Relaxed structures from a DFT study of GaEt3 adsorbed on amorphous SiO2 with 4.1 Si-CH3 per nm²

They can include metastable forms and reference structures, such as a clean host or a free molecule. Learned potentials proposed many of the starting structures, and made any amorphous part.

A slab (C12GaH39O54Si29), relaxed in r2SCAN+rVV10 with the first 34 atoms held:
135
Lattice="12.0481 0 0 -0.1842 12.0409 0 0 0 32" pbc="T T F"
H 6.495 8.504 5
H 1.397 2.37 5.221
H 5.891 4.253 5.189
H 11.44 11.547 5.236
O 0.269 11.591 5.618
O 0.771 2.226 5.933
O 8.161 3.645 6.092
H 10.633 4.226 6.212
Si 6.606 3.958 6.436
Si 6.571 8.685 6.449
Si 0.771 0.764 6.654
O 7.192 10.182 6.744
H 2.94 4.14 6.884
Si 9.444 3.98 7.027
O 5.941 2.668 7.147
O 7.549 7.546 7.092
O 5.076 8.57 7.086
O 2.237 0.405 7.21
O 6.488 5.182 7.481
O 9.145 0.083 7.704
O 11.695 0.874 7.784
O 9.067 5.368 7.81
O 3.884 10.753 7.875
O 9.703 2.679 7.951
Si 7.654 6.183 7.968
Si 7.948 10.878 8
Si 3.326 0.06 8.346
Si 10.2 1.178 8.301
Si 4.285 9.267 8.312
O 8.806 9.659 8.647
O 2.967 8.441 8.835
O 6.863 11.426 9.101
O 5.329 9.28 9.562
O 2.308 11.819 9.685
Si 2.997 4.306 8.335
O 2.992 5.9 8.48
O 4.469 1.164 8.659
Si 5.357 2.518 8.666
O 4.366 3.744 8.985
O 1.778 3.632 9.172
O 7.338 6.452 9.529
Si 2.848 7.031 9.595
O 6.514 2.621 9.813
O 10.333 1.085 9.902
Si 9.225 9.488 10.204
O 1.421 6.816 10.34
O 10.7 10.063 10.439
O 11.711 3.267 10.586
O 4.146 7.032 10.584
Si 1.282 3.342 10.69
O 9.053 7.976 10.715
Si 7.101 11.454 10.71
O 9.017 3.139 10.82
Si 10.44 2.332 10.936
Si 4.992 8.392 10.914
Si 7.57 2.407 11.027
Si 7.718 7.083 10.964
Si 2.034 0.326 11.131
O 7.915 0.837 11.071
O 8.197 10.353 11.091
O 1.983 1.959 11.214
O 0.351 11.86 11.373
O 6.433 7.953 11.507
O 1.658 4.597 11.683
O 5.874 11.214 11.739
Si 1.172 6.158 11.81
Si 11.457 10.617 11.754
O 3.999 9.249 11.863
O 8.075 5.991 12.077
O 0.332 9.362 12.186
O 2.823 11.674 12.238
O 10.731 1.772 12.41
O 11.725 6.207 12.449
O 7.051 2.727 12.535
O 1.958 7.209 12.795
Si 3.387 10.311 12.919
O 10.411 11.2 12.866
H 10.396 4.316 13.197
H 8.913 3.456 13.305
Si 1.162 8.554 13.317
Si 6.017 11.186 13.395
Si 10.317 0.658 13.514
Si 8.57 5.852 13.637
H 7.115 9.06 13.584
H 8.325 10.327 13.677
C 9.472 4.247 13.772
O 2.269 9.594 13.843
O 6.212 0.666 13.908
O 8.754 0.974 13.855
Si 7.344 1.815 13.895
Si 11.326 6.656 14.01
O 9.735 6.966 14.001
C 7.322 10.051 13.993
O 4.571 10.663 13.964
O 0.062 8.054 14.383
H 6.287 5.476 14.471
H 6.761 7.165 14.626
C 7.114 6.137 14.735
H 0.357 0.7 14.785
H 3.298 0.917 14.832
H 9.723 3.967 14.793
H -0.053 4.404 14.861
C 11.345 0.822 15.024
H 7.293 9.99 15.081
C 11.96 5.424 15.238
H 4.274 8.118 15.209
H 11.215 1.799 15.493
C 7.089 2.752 15.453
H 6.071 3.149 15.459
H 0.927 5.722 15.51
H 7.777 3.567 15.646
H 11.085 0.057 15.758
H 7.355 5.985 15.788
C 3.107 0.924 15.909
H 1.802 11.099 15.951
H 2.268 1.606 16.087
H 11.366 5.433 16.154
H 7.159 2.035 16.274
H 1.988 8.208 16.324
C 4.163 8.406 16.261
H 6.479 11.728 16.303
H 3.989 1.373 16.376
Ga 4.251 10.384 16.364
C 2.661 11.557 16.449
H 2.843 6.72 16.733
C 2.872 7.811 16.828
H 5.03 7.982 16.779
C 5.918 11.21 17.087
H 7.183 9.426 17.18
H 2.393 11.617 17.512
C 6.824 10.228 17.832
H 5.59 12.004 17.769
H 2.756 8.039 17.89
H 7.707 10.712 18.263
H 6.294 9.739 18.654

A slab (C12GaH39O54Si29), relaxed in r2SCAN+rVV10 with the first 34 atoms held:
135
Lattice="12.0481 0 0 -0.1842 12.0409 0 0 0 32" pbc="T T F"
H 6.495 8.504 5
H 1.397 2.37 5.221
H 5.891 4.253 5.189
H 11.44 11.547 5.236
O 0.269 11.591 5.618
O 0.771 2.226 5.933
O 8.161 3.645 6.092
H 10.633 4.226 6.212
Si 6.606 3.958 6.436
Si 6.571 8.685 6.449
Si 0.771 0.764 6.654
O 7.192 10.182 6.744
H 2.94 4.14 6.884
Si 9.444 3.98 7.027
O 5.941 2.668 7.147
O 7.549 7.546 7.092
O 5.076 8.57 7.086
O 2.237 0.405 7.21
O 6.488 5.182 7.481
O 9.145 0.083 7.704
O 11.695 0.874 7.784
O 9.067 5.368 7.81
O 3.884 10.753 7.875
O 9.703 2.679 7.951
Si 7.654 6.183 7.968
Si 7.948 10.878 8
Si 3.326 0.06 8.346
Si 10.2 1.178 8.301
Si 4.285 9.267 8.312
O 8.806 9.659 8.647
O 2.967 8.441 8.835
O 6.863 11.426 9.101
O 5.329 9.28 9.562
O 2.308 11.819 9.685
Si 2.997 4.306 8.335
O 2.997 5.9 8.477
O 4.47 1.163 8.659
Si 5.356 2.518 8.665
O 4.365 3.743 8.986
O 1.778 3.633 9.171
O 7.342 6.455 9.529
Si 2.851 7.029 9.593
O 6.517 2.623 9.807
O 10.335 1.085 9.902
Si 9.23 9.493 10.202
O 1.421 6.811 10.331
O 10.703 10.077 10.432
O 11.714 3.266 10.59
O 4.148 7.031 10.582
Si 1.284 3.342 10.69
O 9.059 7.981 10.714
Si 7.101 11.451 10.71
O 9.017 3.138 10.818
Si 10.441 2.331 10.937
Si 4.995 8.391 10.914
Si 7.569 2.409 11.023
Si 7.725 7.087 10.963
Si 2.044 0.325 11.135
O 7.909 0.838 11.072
O 8.201 10.355 11.091
O 1.986 1.958 11.213
O 0.366 11.851 11.395
O 6.437 7.953 11.508
O 1.662 4.598 11.681
O 5.878 11.201 11.743
Si 1.175 6.159 11.804
Si 11.452 10.617 11.757
O 4 9.245 11.865
O 8.093 5.995 12.073
O 0.302 9.346 12.193
O 2.85 11.683 12.233
O 10.727 1.771 12.412
O 7.044 2.736 12.527
O 11.731 6.203 12.451
O 1.959 7.219 12.778
Si 3.395 10.313 12.92
O 10.4 11.202 12.861
H 10.403 4.306 13.198
H 8.917 3.45 13.304
Si 1.159 8.555 13.315
Si 6.017 11.184 13.399
Si 10.303 0.658 13.513
Si 8.582 5.848 13.633
H 7.117 9.065 13.629
H 8.329 10.332 13.689
O 8.74 0.979 13.849
C 9.477 4.24 13.77
O 2.253 9.615 13.826
O 6.196 0.672 13.893
Si 7.329 1.821 13.885
Si 11.343 6.644 14.016
O 9.751 6.953 14.015
C 7.328 10.064 14.015
O 4.578 10.642 13.974
H 6.295 5.469 14.45
O 0.082 8.039 14.398
H 6.757 7.162 14.571
C 7.115 6.14 14.712
H 3.972 7.609 14.67
H 0.334 0.682 14.795
H 9.725 3.961 14.792
H 3.167 0.81 14.863
H -0.053 4.382 14.856
C 11.323 0.81 15.029
H 7.301 10.025 15.105
C -0.06 5.404 15.23
C 7.073 2.767 15.437
H 11.196 1.786 15.503
H 6.046 3.14 15.451
H 0.968 5.684 15.472
H 7.743 3.601 15.608
C 3.729 7.503 15.73
H 11.053 0.043 15.758
H 7.339 6.016 15.773
H 2.659 7.701 15.836
C 3.014 0.823 15.946
H 3.894 6.451 15.99
H 1.83 10.931 16.034
H 2.145 1.459 16.145
H 11.419 5.425 16.163
H 7.171 2.066 16.27
H 6.46 11.895 16.259
H 3.885 1.326 16.375
H 5.627 8.233 16.463
Ga 4.34 10.407 16.454
C 2.663 11.451 16.512
C 4.561 8.445 16.595
C 5.939 11.42 17.093
H 7.347 9.762 17.331
H 2.409 11.513 17.579
H 5.743 0.21 17.7
H 4.368 8.239 17.657
C 6.921 10.583 17.916
H 7.761 11.174 18.296
H 6.436 10.124 18.781

A slab (C12GaH39O54Si29), relaxed in r2SCAN+rVV10 with the first 34 atoms held:
135
Lattice="12.0481 0 0 -0.1842 12.0409 0 0 0 32" pbc="T T F"
H 6.495 8.504 5
H 1.397 2.37 5.221
H 5.891 4.253 5.189
H 11.44 11.547 5.236
O 0.269 11.591 5.618
O 0.771 2.226 5.933
O 8.161 3.645 6.092
H 10.633 4.226 6.212
Si 6.606 3.958 6.436
Si 6.571 8.685 6.449
Si 0.771 0.764 6.654
O 7.192 10.182 6.744
H 2.94 4.14 6.884
Si 9.444 3.98 7.027
O 5.941 2.668 7.147
O 7.549 7.546 7.092
O 5.076 8.57 7.086
O 2.237 0.405 7.21
O 6.488 5.182 7.481
O 9.145 0.083 7.704
O 11.695 0.874 7.784
O 9.067 5.368 7.81
O 3.884 10.753 7.875
O 9.703 2.679 7.951
Si 7.654 6.183 7.968
Si 7.948 10.878 8
Si 3.326 0.06 8.346
Si 10.2 1.178 8.301
Si 4.285 9.267 8.312
O 8.806 9.659 8.647
O 2.967 8.441 8.835
O 6.863 11.426 9.101
O 5.329 9.28 9.562
O 2.308 11.819 9.685
Si 2.994 4.306 8.335
O 2.99 5.9 8.48
O 4.469 1.164 8.659
Si 5.355 2.519 8.665
O 4.363 3.743 8.985
O 1.775 3.633 9.172
O 7.342 6.454 9.529
Si 2.85 7.031 9.596
O 6.514 2.626 9.809
O 10.335 1.086 9.902
Si 9.23 9.493 10.203
O 1.425 6.816 10.343
O 10.703 10.074 10.435
O 11.711 3.269 10.592
O 4.15 7.03 10.582
Si 1.282 3.343 10.691
O 9.059 7.98 10.713
Si 7.101 11.451 10.71
O 9.015 3.138 10.821
Si 10.439 2.332 10.938
Si 4.997 8.39 10.914
Si 7.567 2.409 11.025
Si 7.727 7.085 10.963
Si 2.041 0.326 11.133
O 7.907 0.839 11.069
O 8.203 10.356 11.092
O 1.982 1.958 11.212
O 0.365 11.848 11.393
O 6.439 7.952 11.507
O 1.665 4.598 11.683
O 5.881 11.199 11.746
Si 1.18 6.159 11.815
Si 11.455 10.614 11.759
O 4.002 9.244 11.865
O 8.095 5.992 12.071
O 0.305 9.342 12.194
O 2.847 11.682 12.229
O 10.728 1.768 12.41
O 7.043 2.733 12.531
O 11.737 6.202 12.461
O 1.966 7.216 12.794
Si 3.391 10.314 12.913
O 10.408 11.199 12.869
H 10.412 4.302 13.198
H 8.924 3.444 13.302
Si 1.16 8.554 13.321
Si 6.02 11.18 13.401
Si 10.303 0.656 13.512
Si 8.586 5.842 13.631
H 7.111 9.058 13.619
H 8.327 10.32 13.701
O 8.735 0.966 13.836
C 9.484 4.236 13.767
O 2.256 9.615 13.827
O 6.195 0.667 13.899
Si 7.33 1.813 13.887
Si 11.341 6.646 14.023
O 9.748 6.953 14.013
C 7.322 10.051 14.017
O 4.573 10.646 13.969
H 6.305 5.439 14.45
O 0.081 8.041 14.403
H 6.749 7.136 14.577
C 7.118 6.118 14.712
H 0.319 0.752 14.822
H 9.73 3.958 14.79
H -0.042 4.39 14.868
C 11.3 0.834 15.04
H 4.24 8.013 14.987
H 2.46 0.203 15.089
H 7.286 10.002 15.106
C -0.075 5.409 15.248
C 7.091 2.747 15.449
H 11.125 1.801 15.516
H 6.061 3.107 15.489
H 0.94 5.703 15.523
H 7.754 3.589 15.615
H 3.67 1.299 15.724
H 11.051 0.054 15.762
H 7.347 5.991 15.772
C 3.071 0.417 15.973
C 4.277 7.994 16.08
H 11.377 5.414 16.164
H 7.216 2.041 16.274
Ga 4.09 10.921 16.301
H 6.54 11.819 16.311
H 3.964 6.992 16.392
H 5.328 8.102 16.365
H 2.372 8.99 16.398
C 3.418 9.101 16.694
H 1.499 1.556 17.007
C 5.893 11.331 17.043
C 2.166 0.704 17.175
H 6.402 10.41 17.346
H 1.349 11.885 17.414
H 3.438 9.007 17.788
H 5.417 1.152 17.976
H 2.748 0.93 18.073
C 5.9 0.212 18.257
H 6.852 0.465 18.734
H 5.09 11.794 19.028
